Relaxed crystal structures

As4S4 (P21/c), relaxed in r2SCAN+rVV10:
{"group": "P2_1/n", "cell": {"a": 9.334, "b": 13.576, "c": 6.6, "beta": 106.85}, "sites": [["As", "4e", 0.1188, 0.0212, 0.7635], ["As", "4e", 0.4241, 0.862, 0.8571], ["As", "4e", 0.3207, 0.8734, 0.1801], ["As", "4e", 0.0382, 0.8376, 0.7127], ["S", "4e", 0.3427, 0.0072, 0.7017], ["S", "4e", 0.2129, 0.0233, 0.1169], ["S", "4e", 0.239, 0.7739, 0.6396], ["S", "4e", 0.1068, 0.789, 0.0516]]}

As4S3 (R3m), relaxed in r2SCAN+rVV10:
{"group": "R3m", "cell": {"a": 9.819, "c": 6.51}, "sites": [["As", "3a", 0, 0, 0.484], ["As", "9b", 0.0847, 0.9153, -0.0123], ["S", "9b", 0.1158, 0.8842, 0.3195]]}

As4S3 (P213), relaxed in r2SCAN+rVV10:
{"group": "P2_13", "cell": {"a": 9.212}, "sites": [["As", "4a", 0.0876, 0.0876, 0.0876], ["As", "12b", 0.9839, 0.8988, 0.7646], ["S", "12b", 0.1544, 0.0406, 0.8577]]}

As2S3 (P31), relaxed in r2SCAN+rVV10:
{"group": "P3_1", "cell": {"a": 6.079, "c": 12.116}, "sites": [["As", "3a", 0.0928, 0.5567, 0.0975], ["As", "3a", 0.4171, 0.2168, 0.098], ["S", "3a", 0.1138, 0.8857, -0.0016], ["S", "3a", 0.7557, 0.239, 0.0064], ["S", "3a", 0.3875, 0.5159, -0.0035]]}

As2S3 (R3c), relaxed in r2SCAN+rVV10:
{"group": "R3c", "cell": {"a": 6.096, "c": 24.012}, "sites": [["As", "6a", 0, 0, 0.3819], ["As", "6a", 0, 0, 0.7159], ["S", "18b", 0.3684, 0.0011, -0.001]]}

As2S3 (P63), relaxed in r2SCAN+rVV10:
{"group": "P6_3", "cell": {"a": 6.098, "c": 8.011}, "sites": [["As", "2a", 0, 0, 0.147], ["As", "2b", "2/3", "1/3", 0.15], ["S", "6c", 0.7006, 0.6641, -0.0013]]}

As4S3 (Pnma), relaxed in r2SCAN+rVV10:
{"group": "Pnma", "cell": {"a": 9.147, "b": 7.95, "c": 10.197}, "sites": [["As", "4c", 0.02, 0.25, 0.0722], ["As", "4c", 0.1577, 0.25, 0.5593], ["As", "8d", 0.1483, 0.5929, 0.7805], ["S", "4c", 0.3963, 0.25, 0.6149], ["S", "8d", 0.1655, 0.0375, 0.4134]]}

As2S3 (P63), relaxed in rev-vdW-DF2:
{"group": "P6_3", "cell": {"a": 6.152, "c": 7.79}, "sites": [["As", "2a", 0, 0, 0.156], ["As", "2b", "2/3", "1/3", 0.1567], ["S", "6c", 0.6985, 0.6647, 0.0005]]}
